Relaxed structures from a DFT study of these cases:
- a single Mo adatom on Ir(111)
- a 2-atom Mo cluster on Ir(111)
- a 3-atom Mo cluster on Ir(111)
- a 4-atom Mo cluster on Ir(111)
- a 5-atom Mo cluster on Ir(111)
- a 6-atom Mo cluster on Ir(111)

They can include metastable forms and reference structures, such as a clean host or a free molecule. Learned potentials proposed many of the starting structures, and made any amorphous part.

A slab (Ir64Mo4), relaxed in RPBE with the first 32 atoms held:
68
Lattice="10.9924 0 0 5.4962 9.5197 0 0 0 25.4431" pbc="T T F"
Ir 1.375 0.794 2.027
Ir 4.122 0.794 2.027
Ir 6.871 0.794 2.027
Ir 9.619 0.794 2.027
Ir 2.748 3.173 2.027
Ir 5.496 3.173 2.027
Ir 8.244 3.173 2.027
Ir 10.992 3.173 2.027
Ir 4.122 5.553 2.027
Ir 6.871 5.553 2.027
Ir 9.619 5.553 2.027
Ir 12.367 5.553 2.027
Ir 5.496 7.933 2.027
Ir 8.244 7.933 2.027
Ir 10.992 7.933 2.027
Ir 13.74 7.933 2.027
Ir 2.748 1.586 4.272
Ir 5.496 1.586 4.272
Ir 8.244 1.586 4.272
Ir 10.992 1.586 4.272
Ir 4.122 3.966 4.272
Ir 6.871 3.966 4.272
Ir 9.619 3.966 4.272
Ir 12.367 3.966 4.272
Ir 5.496 6.347 4.272
Ir 8.244 6.347 4.272
Ir 10.992 6.347 4.272
Ir 13.74 6.347 4.272
Ir 6.871 8.727 4.272
Ir 9.619 8.727 4.272
Ir 12.367 8.727 4.272
Ir 15.115 8.727 4.272
Ir 2.745 0.002 6.479
Ir 5.497 0.006 6.473
Ir 8.254 0.011 6.481
Ir 10.98 0.007 6.488
Ir 4.129 2.394 6.494
Ir 6.871 2.38 6.465
Ir 9.614 2.383 6.47
Ir 12.354 2.387 6.488
Ir 10.988 4.747 6.481
Ir 2.756 4.757 6.486
Ir 5.501 4.758 6.474
Ir 8.245 4.759 6.465
Ir 4.129 7.134 6.486
Ir 6.862 7.126 6.493
Ir 9.613 7.137 6.472
Ir 12.37 7.138 6.476
Ir 6.85 0.707 8.738
Ir 1.382 0.788 8.691
Ir 4.102 0.784 8.682
Ir 2.72 3.175 8.691
Ir 8.236 3.178 8.661
Ir 9.684 5.614 8.738
Ir 12.381 5.558 8.679
Ir 10.991 7.935 8.676
Ir 13.745 7.919 8.678
Ir 5.482 7.954 8.689
Ir 8.242 7.956 8.682
Ir 9.609 0.756 8.786
Ir 5.448 3.132 8.779
Ir 11.019 3.202 8.789
Ir 4.12 5.554 8.762
Ir 6.883 5.615 8.781
Mo 6.971 2.334 10.786
Mo 9.504 2.453 10.775
Mo 5.836 4.563 10.842
Mo 8.346 4.693 10.786

A slab (Ir64Mo4), relaxed in PBEsol with the first 32 atoms held:
68
Lattice="10.834 0 0 5.417 9.3825 0 0 0 25.0764" pbc="T T F"
Ir 1.355 0.782 1.998
Ir 4.063 0.782 1.998
Ir 6.772 0.782 1.998
Ir 9.48 0.782 1.998
Ir 2.708 3.127 1.998
Ir 5.417 3.127 1.998
Ir 8.125 3.127 1.998
Ir 10.834 3.127 1.998
Ir 4.063 5.473 1.998
Ir 6.772 5.473 1.998
Ir 9.48 5.473 1.998
Ir 12.188 5.473 1.998
Ir 5.417 7.819 1.998
Ir 8.125 7.819 1.998
Ir 10.834 7.819 1.998
Ir 13.542 7.819 1.998
Ir 2.708 1.564 4.21
Ir 5.417 1.564 4.21
Ir 8.125 1.564 4.21
Ir 10.834 1.564 4.21
Ir 4.063 3.909 4.21
Ir 6.772 3.909 4.21
Ir 9.48 3.909 4.21
Ir 12.189 3.909 4.21
Ir 5.417 6.255 4.21
Ir 8.125 6.255 4.21
Ir 10.834 6.255 4.21
Ir 13.542 6.255 4.21
Ir 6.772 8.601 4.21
Ir 9.48 8.601 4.21
Ir 12.188 8.601 4.21
Ir 14.897 8.601 4.21
Ir 2.706 0.002 6.39
Ir 5.417 0.005 6.385
Ir 8.135 0.009 6.393
Ir 10.824 0.007 6.398
Ir 6.771 2.345 6.375
Ir 9.478 2.347 6.382
Ir 4.067 2.357 6.402
Ir 12.177 2.352 6.398
Ir 2.717 4.689 6.398
Ir 5.422 4.689 6.385
Ir 8.127 4.692 6.375
Ir 10.831 4.679 6.393
Ir 4.069 7.031 6.398
Ir 6.764 7.028 6.402
Ir 9.476 7.035 6.385
Ir 12.191 7.035 6.388
Ir 8.114 3.133 8.534
Ir 6.753 0.702 8.609
Ir 1.361 0.778 8.57
Ir 4.044 0.773 8.562
Ir 2.683 3.129 8.57
Ir 5.369 3.087 8.64
Ir 4.06 5.475 8.637
Ir 6.784 5.535 8.643
Ir 9.541 5.529 8.609
Ir 12.203 5.477 8.558
Ir 5.404 7.84 8.569
Ir 8.124 7.84 8.562
Ir 10.832 7.82 8.556
Ir 13.546 7.805 8.558
Ir 9.471 0.748 8.655
Ir 10.858 3.153 8.657
Mo 6.857 2.304 10.63
Mo 9.359 2.42 10.622
Mo 8.214 4.634 10.63
Mo 5.727 4.512 10.673

A slab (Ir64Mo4), relaxed in RPBE with the first 32 atoms held:
68
Lattice="10.9924 0 0 5.4962 9.5197 0 0 0 25.4431" pbc="T T F"
Ir 1.375 0.794 2.027
Ir 4.122 0.794 2.027
Ir 6.871 0.794 2.027
Ir 9.619 0.794 2.027
Ir 2.748 3.173 2.027
Ir 5.496 3.173 2.027
Ir 8.244 3.173 2.027
Ir 10.992 3.173 2.027
Ir 4.122 5.553 2.027
Ir 6.871 5.553 2.027
Ir 9.619 5.553 2.027
Ir 12.367 5.553 2.027
Ir 5.496 7.933 2.027
Ir 8.244 7.933 2.027
Ir 10.992 7.933 2.027
Ir 13.74 7.933 2.027
Ir 2.748 1.586 4.272
Ir 5.496 1.586 4.272
Ir 8.244 1.586 4.272
Ir 10.992 1.586 4.272
Ir 4.122 3.966 4.272
Ir 6.871 3.966 4.272
Ir 9.619 3.966 4.272
Ir 12.367 3.966 4.272
Ir 5.496 6.347 4.272
Ir 8.244 6.347 4.272
Ir 10.992 6.347 4.272
Ir 13.74 6.347 4.272
Ir 6.871 8.727 4.272
Ir 9.619 8.727 4.272
Ir 12.367 8.727 4.272
Ir 15.115 8.727 4.272
Ir 0.004 0.006 6.468
Ir 8.241 0.006 6.468
Ir 4.122 2.387 6.474
Ir 6.899 2.397 6.507
Ir 9.618 2.388 6.488
Ir 12.337 2.397 6.507
Ir 2.745 4.754 6.467
Ir 5.5 4.754 6.467
Ir 8.251 4.756 6.488
Ir 10.986 4.756 6.488
Ir 4.122 7.14 6.462
Ir 6.877 7.14 6.467
Ir 9.618 7.106 6.507
Ir 12.36 7.14 6.468
Ir 8.239 9.516 6.474
Ir 10.999 9.516 6.474
Ir 9.618 0.686 8.73
Ir 1.395 0.769 8.688
Ir 4.122 0.793 8.673
Ir 6.849 0.769 8.688
Ir 2.78 3.167 8.688
Ir 5.464 3.167 8.688
Ir 4.122 5.556 8.672
Ir 6.777 5.607 8.73
Ir 12.459 5.607 8.73
Ir 5.494 7.932 8.673
Ir 13.743 7.932 8.673
Ir 8.234 7.964 8.688
Ir 11.003 7.964 8.688
Ir 8.164 3.127 8.831
Ir 11.073 3.127 8.831
Ir 9.618 5.646 8.831
Mo 9.618 2.315 10.704
Mo 8.188 4.793 10.704
Mo 11.049 4.792 10.704
Mo 9.618 3.967 12.491

A slab (Ir64Mo4), relaxed in PBEsol with the first 32 atoms held:
68
Lattice="10.834 0 0 5.417 9.3825 0 0 0 25.0764" pbc="T T F"
Ir 1.355 0.782 1.998
Ir 4.063 0.782 1.998
Ir 6.772 0.782 1.998
Ir 9.48 0.782 1.998
Ir 2.708 3.127 1.998
Ir 5.417 3.127 1.998
Ir 8.125 3.127 1.998
Ir 10.834 3.127 1.998
Ir 4.063 5.473 1.998
Ir 6.772 5.473 1.998
Ir 9.48 5.473 1.998
Ir 12.188 5.473 1.998
Ir 5.417 7.819 1.998
Ir 8.125 7.819 1.998
Ir 10.834 7.819 1.998
Ir 13.542 7.819 1.998
Ir 2.708 1.564 4.21
Ir 5.417 1.564 4.21
Ir 8.125 1.564 4.21
Ir 10.834 1.564 4.21
Ir 4.063 3.909 4.21
Ir 6.772 3.909 4.21
Ir 9.48 3.909 4.21
Ir 12.189 3.909 4.21
Ir 5.417 6.255 4.21
Ir 8.125 6.255 4.21
Ir 10.834 6.255 4.21
Ir 13.542 6.255 4.21
Ir 6.772 8.601 4.21
Ir 9.48 8.601 4.21
Ir 12.188 8.601 4.21
Ir 14.897 8.601 4.21
Ir 0.005 0.005 6.379
Ir 8.121 0.005 6.379
Ir 4.063 2.351 6.386
Ir 6.794 2.359 6.415
Ir 9.48 2.353 6.398
Ir 12.165 2.359 6.415
Ir 2.707 4.685 6.379
Ir 5.419 4.685 6.379
Ir 8.132 4.688 6.398
Ir 10.828 4.688 6.398
Ir 4.063 7.037 6.376
Ir 6.778 7.038 6.379
Ir 9.48 7.01 6.415
Ir 12.182 7.038 6.379
Ir 8.121 9.38 6.386
Ir 10.838 9.38 6.386
Ir 9.48 0.683 8.595
Ir 1.372 0.76 8.568
Ir 4.063 0.782 8.554
Ir 6.754 0.76 8.568
Ir 2.737 3.123 8.568
Ir 5.389 3.123 8.568
Ir 4.063 5.476 8.552
Ir 6.686 5.523 8.595
Ir 12.274 5.523 8.595
Ir 5.415 7.817 8.552
Ir 8.115 7.845 8.568
Ir 10.845 7.845 8.568
Ir 13.545 7.817 8.552
Ir 8.051 3.084 8.693
Ir 10.908 3.084 8.693
Ir 9.48 5.559 8.693
Mo 9.48 2.274 10.551
Mo 8.064 4.726 10.551
Mo 10.896 4.726 10.551
Mo 9.479 3.909 12.304

A slab (Ir64Mo5), relaxed in r2SCAN+rVV10 with the first 32 atoms held:
69
Lattice="10.8442 0 0 5.4221 9.3913 0 0 0 25.1" pbc="T T F"
Ir 1.356 0.783 2
Ir 4.067 0.783 2
Ir 6.778 0.783 2
Ir 9.489 0.783 2
Ir 2.711 3.13 2
Ir 5.422 3.13 2
Ir 8.133 3.13 2
Ir 10.844 3.13 2
Ir 4.067 5.478 2
Ir 6.778 5.478 2
Ir 9.489 5.478 2
Ir 12.2 5.478 2
Ir 5.422 7.826 2
Ir 8.133 7.826 2
Ir 10.844 7.826 2
Ir 13.555 7.826 2
Ir 2.711 1.565 4.214
Ir 5.422 1.565 4.214
Ir 8.133 1.565 4.214
Ir 10.844 1.565 4.214
Ir 4.067 3.913 4.214
Ir 6.778 3.913 4.214
Ir 9.489 3.913 4.214
Ir 12.2 3.913 4.214
Ir 5.422 6.261 4.214
Ir 8.133 6.261 4.214
Ir 10.844 6.261 4.214
Ir 13.555 6.261 4.214
Ir 6.778 8.609 4.214
Ir 9.489 8.609 4.214
Ir 12.2 8.609 4.214
Ir 14.911 8.609 4.214
Ir 0.006 -0.001 6.391
Ir 2.713 0.014 6.402
Ir 5.417 0 6.391
Ir 1.365 2.357 6.387
Ir 4.06 2.358 6.388
Ir 6.769 2.36 6.402
Ir 9.495 2.359 6.399
Ir 2.713 4.695 6.391
Ir 5.418 4.695 6.392
Ir 8.134 4.691 6.397
Ir 10.851 4.695 6.394
Ir 4.069 7.031 6.403
Ir 6.774 7.039 6.393
Ir 9.493 7.04 6.394
Ir 12.198 7.031 6.403
Ir 13.555 9.388 6.393
Ir 1.344 0.731 8.633
Ir 4.075 0.736 8.634
Ir 6.792 0.762 8.571
Ir 9.472 0.762 8.572
Ir 2.706 3.12 8.639
Ir 5.461 3.085 8.631
Ir 8.132 3.124 8.579
Ir 10.798 3.085 8.613
Ir 6.821 5.502 8.628
Ir 9.454 5.498 8.631
Ir 5.433 7.845 8.572
Ir 8.134 7.825 8.568
Ir 10.833 7.846 8.572
Ir 13.553 7.84 8.573
Ir 4.081 5.538 8.682
Ir 12.187 5.536 8.69
Mo 5.346 4.568 10.64
Mo 4.115 2.498 10.707
Mo 12.109 2.463 10.692
Mo 10.948 4.53 10.655
Mo 2.738 4.664 10.707

A slab (Ir64Mo5), relaxed in r2SCAN+rVV10 with the first 32 atoms held:
69
Lattice="10.8442 0 0 5.4221 9.3913 0 0 0 25.1" pbc="T T F"
Ir 1.356 0.783 2
Ir 4.067 0.783 2
Ir 6.778 0.783 2
Ir 9.489 0.783 2
Ir 2.711 3.13 2
Ir 5.422 3.13 2
Ir 8.133 3.13 2
Ir 10.844 3.13 2
Ir 4.067 5.478 2
Ir 6.778 5.478 2
Ir 9.489 5.478 2
Ir 12.2 5.478 2
Ir 5.422 7.826 2
Ir 8.133 7.826 2
Ir 10.844 7.826 2
Ir 13.555 7.826 2
Ir 2.711 1.565 4.214
Ir 5.422 1.565 4.214
Ir 8.133 1.565 4.214
Ir 10.844 1.565 4.214
Ir 4.067 3.913 4.214
Ir 6.778 3.913 4.214
Ir 9.489 3.913 4.214
Ir 12.2 3.913 4.214
Ir 5.422 6.261 4.214
Ir 8.133 6.261 4.214
Ir 10.844 6.261 4.214
Ir 13.555 6.261 4.214
Ir 6.778 8.609 4.214
Ir 9.489 8.609 4.214
Ir 12.2 8.609 4.214
Ir 14.911 8.609 4.214
Ir 0.01 0.013 6.379
Ir 2.709 0 6.387
Ir 5.427 0.008 6.395
Ir 9.505 2.35 6.379
Ir 1.375 2.359 6.424
Ir 4.061 2.35 6.384
Ir 6.768 2.357 6.403
Ir 2.711 4.689 6.383
Ir 5.416 4.692 6.391
Ir 8.135 4.69 6.399
Ir 10.844 4.693 6.387
Ir 4.07 7.031 6.402
Ir 6.773 7.048 6.399
Ir 9.486 7.042 6.397
Ir 12.209 7.044 6.396
Ir 13.553 9.39 6.396
Ir 4.072 0.72 8.622
Ir 1.336 0.765 8.574
Ir 6.798 0.756 8.581
Ir 9.486 0.781 8.563
Ir 8.152 3.128 8.629
Ir 10.819 3.122 8.574
Ir 6.824 5.504 8.649
Ir 9.504 5.481 8.576
Ir 12.149 5.513 8.621
Ir 5.429 7.844 8.63
Ir 8.143 7.837 8.576
Ir 10.843 7.825 8.571
Ir 13.543 7.856 8.581
Ir 2.665 3.105 8.665
Ir 5.472 3.137 8.659
Ir 4.097 5.518 8.657
Mo 4.147 2.369 10.609
Mo 2.774 4.758 10.614
Mo 6.581 4.029 10.744
Mo 5.419 6.041 10.741
Mo 4.409 4.111 12.203

A slab (Ir64Mo5), relaxed in r2SCAN+rVV10 with the first 32 atoms held:
69
Lattice="10.8442 0 0 5.4221 9.3913 0 0 0 25.1" pbc="T T F"
Ir 1.356 0.783 2
Ir 4.067 0.783 2
Ir 6.778 0.783 2
Ir 9.489 0.783 2
Ir 2.711 3.13 2
Ir 5.422 3.13 2
Ir 8.133 3.13 2
Ir 10.844 3.13 2
Ir 4.067 5.478 2
Ir 6.778 5.478 2
Ir 9.489 5.478 2
Ir 12.2 5.478 2
Ir 5.422 7.826 2
Ir 8.133 7.826 2
Ir 10.844 7.826 2
Ir 13.555 7.826 2
Ir 2.711 1.565 4.214
Ir 5.422 1.565 4.214
Ir 8.133 1.565 4.214
Ir 10.844 1.565 4.214
Ir 4.067 3.913 4.214
Ir 6.778 3.913 4.214
Ir 9.489 3.913 4.214
Ir 12.2 3.913 4.214
Ir 5.422 6.261 4.214
Ir 8.133 6.261 4.214
Ir 10.844 6.261 4.214
Ir 13.555 6.261 4.214
Ir 6.778 8.609 4.214
Ir 9.489 8.609 4.214
Ir 12.2 8.609 4.214
Ir 14.911 8.609 4.214
Ir 2.717 0.004 6.401
Ir 5.435 0.008 6.403
Ir 8.128 0.007 6.384
Ir 10.844 0.006 6.387
Ir 6.78 2.349 6.404
Ir 4.08 2.355 6.402
Ir 9.48 2.351 6.398
Ir 12.197 2.356 6.402
Ir 5.426 4.688 6.384
Ir 8.133 4.686 6.398
Ir 10.841 4.694 6.376
Ir 13.548 4.693 6.394
Ir 6.783 7.04 6.387
Ir 9.494 7.037 6.402
Ir 12.194 7.038 6.394
Ir 14.909 7.043 6.392
Ir 9.505 0.701 8.607
Ir 1.367 0.776 8.572
Ir 4.06 0.778 8.585
Ir 2.721 3.134 8.574
Ir 10.891 3.117 8.617
Ir 4.045 5.493 8.567
Ir 6.716 5.533 8.607
Ir 9.5 5.526 8.618
Ir 5.429 7.83 8.564
Ir 8.133 7.839 8.572
Ir 10.853 7.833 8.574
Ir 13.557 7.8 8.567
Ir 6.794 0.68 8.68
Ir 8.123 3.124 8.65
Ir 5.342 3.196 8.68
Ir 12.216 5.487 8.671
Mo 6.628 2.262 10.543
Mo 9.543 2.32 10.678
Mo 10.629 4.571 10.689
Mo 8.138 4.754 10.679
Mo 8.107 3.114 12.392

A slab (Ir64Mo5), relaxed in RPBE with the first 32 atoms held:
69
Lattice="10.9924 0 0 5.4962 9.5197 0 0 0 25.4431" pbc="T T F"
Ir 1.375 0.794 2.027
Ir 4.122 0.794 2.027
Ir 6.871 0.794 2.027
Ir 9.619 0.794 2.027
Ir 2.748 3.173 2.027
Ir 5.496 3.173 2.027
Ir 8.244 3.173 2.027
Ir 10.992 3.173 2.027
Ir 4.122 5.553 2.027
Ir 6.871 5.553 2.027
Ir 9.619 5.553 2.027
Ir 12.367 5.553 2.027
Ir 5.496 7.933 2.027
Ir 8.244 7.933 2.027
Ir 10.992 7.933 2.027
Ir 13.74 7.933 2.027
Ir 2.748 1.586 4.272
Ir 5.496 1.586 4.272
Ir 8.244 1.586 4.272
Ir 10.992 1.586 4.272
Ir 4.122 3.966 4.272
Ir 6.871 3.966 4.272
Ir 9.619 3.966 4.272
Ir 12.367 3.966 4.272
Ir 5.496 6.347 4.272
Ir 8.244 6.347 4.272
Ir 10.992 6.347 4.272
Ir 13.74 6.347 4.272
Ir 6.871 8.727 4.272
Ir 9.619 8.727 4.272
Ir 12.367 8.727 4.272
Ir 15.115 8.727 4.272
Ir 0.006 0.001 6.475
Ir 2.748 0.016 6.487
Ir 5.49 0 6.475
Ir 1.381 2.392 6.476
Ir 4.113 2.392 6.476
Ir 6.862 2.392 6.484
Ir 9.627 2.393 6.485
Ir 2.747 4.759 6.477
Ir 5.489 4.759 6.479
Ir 8.244 4.757 6.482
Ir 10.998 4.759 6.478
Ir 4.123 7.124 6.488
Ir 6.865 7.136 6.477
Ir 9.622 7.136 6.477
Ir 12.364 7.124 6.489
Ir 13.741 9.515 6.474
Ir 1.361 0.745 8.747
Ir 4.134 0.744 8.746
Ir 6.886 0.77 8.681
Ir 9.602 0.77 8.682
Ir 5.545 3.127 8.737
Ir 10.945 3.127 8.745
Ir 8.245 3.167 8.69
Ir 6.907 5.576 8.742
Ir 9.576 5.577 8.742
Ir 8.243 7.934 8.68
Ir 13.741 7.947 8.685
Ir 5.507 7.954 8.684
Ir 10.98 7.953 8.684
Ir 2.749 3.158 8.764
Ir 4.135 5.613 8.814
Ir 12.351 5.614 8.811
Mo 4.218 2.533 10.845
Mo 12.281 2.545 10.849
Mo 5.4 4.595 10.796
Mo 11.074 4.611 10.79
Mo 2.735 4.709 10.847

A slab (Ir64Mo5), relaxed in PBEsol with the first 32 atoms held:
69
Lattice="10.834 0 0 5.417 9.3825 0 0 0 25.0764" pbc="T T F"
Ir 1.355 0.782 1.998
Ir 4.063 0.782 1.998
Ir 6.772 0.782 1.998
Ir 9.48 0.782 1.998
Ir 2.708 3.127 1.998
Ir 5.417 3.127 1.998
Ir 8.125 3.127 1.998
Ir 10.834 3.127 1.998
Ir 4.063 5.473 1.998
Ir 6.772 5.473 1.998
Ir 9.48 5.473 1.998
Ir 12.188 5.473 1.998
Ir 5.417 7.819 1.998
Ir 8.125 7.819 1.998
Ir 10.834 7.819 1.998
Ir 13.542 7.819 1.998
Ir 2.708 1.564 4.21
Ir 5.417 1.564 4.21
Ir 8.125 1.564 4.21
Ir 10.834 1.564 4.21
Ir 4.063 3.909 4.21
Ir 6.772 3.909 4.21
Ir 9.48 3.909 4.21
Ir 12.189 3.909 4.21
Ir 5.417 6.255 4.21
Ir 8.125 6.255 4.21
Ir 10.834 6.255 4.21
Ir 13.542 6.255 4.21
Ir 6.772 8.601 4.21
Ir 9.48 8.601 4.21
Ir 12.188 8.601 4.21
Ir 14.897 8.601 4.21
Ir 0.006 0.001 6.387
Ir 2.708 0.013 6.398
Ir 5.411 0 6.387
Ir 1.361 2.354 6.383
Ir 4.055 2.354 6.382
Ir 6.766 2.356 6.395
Ir 9.486 2.356 6.395
Ir 2.708 4.692 6.386
Ir 5.411 4.69 6.39
Ir 8.125 4.688 6.397
Ir 10.839 4.69 6.389
Ir 4.065 7.026 6.398
Ir 6.767 7.032 6.391
Ir 9.483 7.032 6.391
Ir 12.185 7.026 6.398
Ir 13.543 9.379 6.386
Ir 1.346 0.736 8.623
Ir 4.072 0.734 8.622
Ir 6.786 0.762 8.562
Ir 9.465 0.762 8.562
Ir 2.709 3.118 8.623
Ir 5.46 3.082 8.609
Ir 8.126 3.121 8.573
Ir 10.792 3.081 8.612
Ir 6.806 5.492 8.62
Ir 9.443 5.493 8.619
Ir 5.428 7.839 8.564
Ir 8.125 7.817 8.56
Ir 10.823 7.838 8.564
Ir 13.543 7.834 8.564
Ir 4.076 5.533 8.671
Ir 12.175 5.534 8.67
Mo 5.312 4.537 10.636
Mo 10.931 4.547 10.631
Mo 4.128 2.475 10.68
Mo 12.131 2.485 10.685
Mo 2.704 4.664 10.686

A slab (Ir64Mo5), relaxed in RPBE with the first 32 atoms held:
69
Lattice="10.9924 0 0 5.4962 9.5197 0 0 0 25.4431" pbc="T T F"
Ir 1.375 0.794 2.027
Ir 4.122 0.794 2.027
Ir 6.871 0.794 2.027
Ir 9.619 0.794 2.027
Ir 2.748 3.173 2.027
Ir 5.496 3.173 2.027
Ir 8.244 3.173 2.027
Ir 10.992 3.173 2.027
Ir 4.122 5.553 2.027
Ir 6.871 5.553 2.027
Ir 9.619 5.553 2.027
Ir 12.367 5.553 2.027
Ir 5.496 7.933 2.027
Ir 8.244 7.933 2.027
Ir 10.992 7.933 2.027
Ir 13.74 7.933 2.027
Ir 2.748 1.586 4.272
Ir 5.496 1.586 4.272
Ir 8.244 1.586 4.272
Ir 10.992 1.586 4.272
Ir 4.122 3.966 4.272
Ir 6.871 3.966 4.272
Ir 9.619 3.966 4.272
Ir 12.367 3.966 4.272
Ir 5.496 6.347 4.272
Ir 8.244 6.347 4.272
Ir 10.992 6.347 4.272
Ir 13.74 6.347 4.272
Ir 6.871 8.727 4.272
Ir 9.619 8.727 4.272
Ir 12.367 8.727 4.272
Ir 15.115 8.727 4.272
Ir 0.009 0.011 6.462
Ir 2.745 0 6.472
Ir 5.5 0.008 6.479
Ir 1.394 2.392 6.508
Ir 4.116 2.382 6.469
Ir 6.858 2.389 6.488
Ir 9.633 2.382 6.463
Ir 2.748 4.753 6.469
Ir 5.488 4.755 6.476
Ir 8.243 4.755 6.484
Ir 10.991 4.757 6.471
Ir 4.124 7.125 6.488
Ir 6.865 7.141 6.485
Ir 9.615 7.138 6.479
Ir 12.375 7.139 6.479
Ir 13.738 9.518 6.478
Ir 4.126 0.73 8.741
Ir 1.35 0.773 8.686
Ir 6.891 0.764 8.692
Ir 9.615 0.791 8.673
Ir 8.262 3.171 8.745
Ir 10.963 3.163 8.685
Ir 9.635 5.557 8.687
Ir 12.315 5.588 8.74
Ir 8.256 7.945 8.687
Ir 10.989 7.931 8.682
Ir 5.503 7.95 8.745
Ir 13.726 7.965 8.692
Ir 2.694 3.143 8.787
Ir 5.551 3.179 8.779
Ir 4.154 5.597 8.778
Ir 6.921 5.582 8.779
Mo 4.206 2.418 10.748
Mo 2.826 4.815 10.752
Mo 6.654 4.081 10.891
Mo 5.485 6.107 10.889
Mo 4.462 4.163 12.379

A slab (Ir64Mo5), relaxed in PBEsol with the first 32 atoms held:
69
Lattice="10.834 0 0 5.417 9.3825 0 0 0 25.0764" pbc="T T F"
Ir 1.355 0.782 1.998
Ir 4.063 0.782 1.998
Ir 6.772 0.782 1.998
Ir 9.48 0.782 1.998
Ir 2.708 3.127 1.998
Ir 5.417 3.127 1.998
Ir 8.125 3.127 1.998
Ir 10.834 3.127 1.998
Ir 4.063 5.473 1.998
Ir 6.772 5.473 1.998
Ir 9.48 5.473 1.998
Ir 12.188 5.473 1.998
Ir 5.417 7.819 1.998
Ir 8.125 7.819 1.998
Ir 10.834 7.819 1.998
Ir 13.542 7.819 1.998
Ir 2.708 1.564 4.21
Ir 5.417 1.564 4.21
Ir 8.125 1.564 4.21
Ir 10.834 1.564 4.21
Ir 4.063 3.909 4.21
Ir 6.772 3.909 4.21
Ir 9.48 3.909 4.21
Ir 12.189 3.909 4.21
Ir 5.417 6.255 4.21
Ir 8.125 6.255 4.21
Ir 10.834 6.255 4.21
Ir 13.542 6.255 4.21
Ir 6.772 8.601 4.21
Ir 9.48 8.601 4.21
Ir 12.188 8.601 4.21
Ir 14.897 8.601 4.21
Ir 0.008 0.011 6.376
Ir 2.706 0 6.385
Ir 5.421 0.007 6.392
Ir 4.056 2.348 6.378
Ir 9.493 2.347 6.376
Ir 1.37 2.354 6.415
Ir 6.762 2.353 6.397
Ir 2.707 4.685 6.378
Ir 5.411 4.688 6.385
Ir 8.127 4.685 6.394
Ir 10.833 4.689 6.385
Ir 4.064 7.025 6.397
Ir 6.767 7.041 6.394
Ir 9.477 7.035 6.393
Ir 12.196 7.037 6.392
Ir 13.54 9.381 6.392
Ir 4.068 0.726 8.611
Ir 1.334 0.764 8.566
Ir 6.789 0.757 8.573
Ir 9.478 0.78 8.554
Ir 5.466 3.136 8.641
Ir 8.141 3.125 8.616
Ir 10.809 3.119 8.566
Ir 4.094 5.511 8.639
Ir 6.819 5.5 8.643
Ir 9.494 5.476 8.568
Ir 12.143 5.505 8.61
Ir 5.423 7.833 8.616
Ir 8.136 7.829 8.568
Ir 10.832 7.817 8.562
Ir 13.53 7.847 8.573
Ir 2.66 3.101 8.651
Mo 4.144 2.375 10.598
Mo 2.778 4.749 10.604
Mo 6.564 4.011 10.729
Mo 5.398 6.03 10.728
Mo 4.431 4.122 12.181

A slab (Ir64Mo6), relaxed in r2SCAN+rVV10 with the first 32 atoms held:
70
Lattice="10.8442 0 0 5.4221 9.3913 0 0 0 25.1" pbc="T T F"
Ir 1.356 0.783 2
Ir 4.067 0.783 2
Ir 6.778 0.783 2
Ir 9.489 0.783 2
Ir 2.711 3.13 2
Ir 5.422 3.13 2
Ir 8.133 3.13 2
Ir 10.844 3.13 2
Ir 4.067 5.478 2
Ir 6.778 5.478 2
Ir 9.489 5.478 2
Ir 12.2 5.478 2
Ir 5.422 7.826 2
Ir 8.133 7.826 2
Ir 10.844 7.826 2
Ir 13.555 7.826 2
Ir 2.711 1.565 4.214
Ir 5.422 1.565 4.214
Ir 8.133 1.565 4.214
Ir 10.844 1.565 4.214
Ir 4.067 3.913 4.214
Ir 6.778 3.913 4.214
Ir 9.489 3.913 4.214
Ir 12.2 3.913 4.214
Ir 5.422 6.261 4.214
Ir 8.133 6.261 4.214
Ir 10.844 6.261 4.214
Ir 13.555 6.261 4.214
Ir 6.778 8.609 4.214
Ir 9.489 8.609 4.214
Ir 12.2 8.609 4.214
Ir 14.911 8.609 4.214
Ir 5.422 0 6.392
Ir 10.844 0.004 6.398
Ir 4.064 2.361 6.396
Ir 6.781 2.361 6.396
Ir 9.495 2.351 6.38
Ir 12.194 2.351 6.38
Ir 5.422 4.695 6.402
Ir 8.136 4.694 6.397
Ir 10.844 4.689 6.38
Ir 13.552 4.694 6.397
Ir 4.066 7.044 6.402
Ir 6.778 7.044 6.402
Ir 9.479 7.034 6.396
Ir 12.209 7.035 6.396
Ir 8.121 9.388 6.396
Ir 13.568 9.388 6.396
Ir 4.083 0.773 8.567
Ir 6.761 0.773 8.567
Ir 5.422 3.122 8.577
Ir 10.844 3.131 8.635
Ir 4.106 5.501 8.643
Ir 6.737 5.501 8.643
Ir 5.422 7.78 8.644
Ir 8.14 7.83 8.577
Ir 10.844 7.846 8.567
Ir 13.549 7.83 8.577
Ir 1.406 0.758 8.663
Ir 9.438 0.758 8.664
Ir 2.757 3.099 8.664
Ir 8.086 3.099 8.664
Ir 9.493 5.535 8.664
Ir 12.195 5.535 8.663
Mo 10.845 0.169 10.629
Mo 8.274 4.614 10.625
Mo 13.411 4.613 10.628
Mo 9.508 2.362 10.73
Mo 12.178 2.358 10.729
Mo 10.846 4.671 10.73
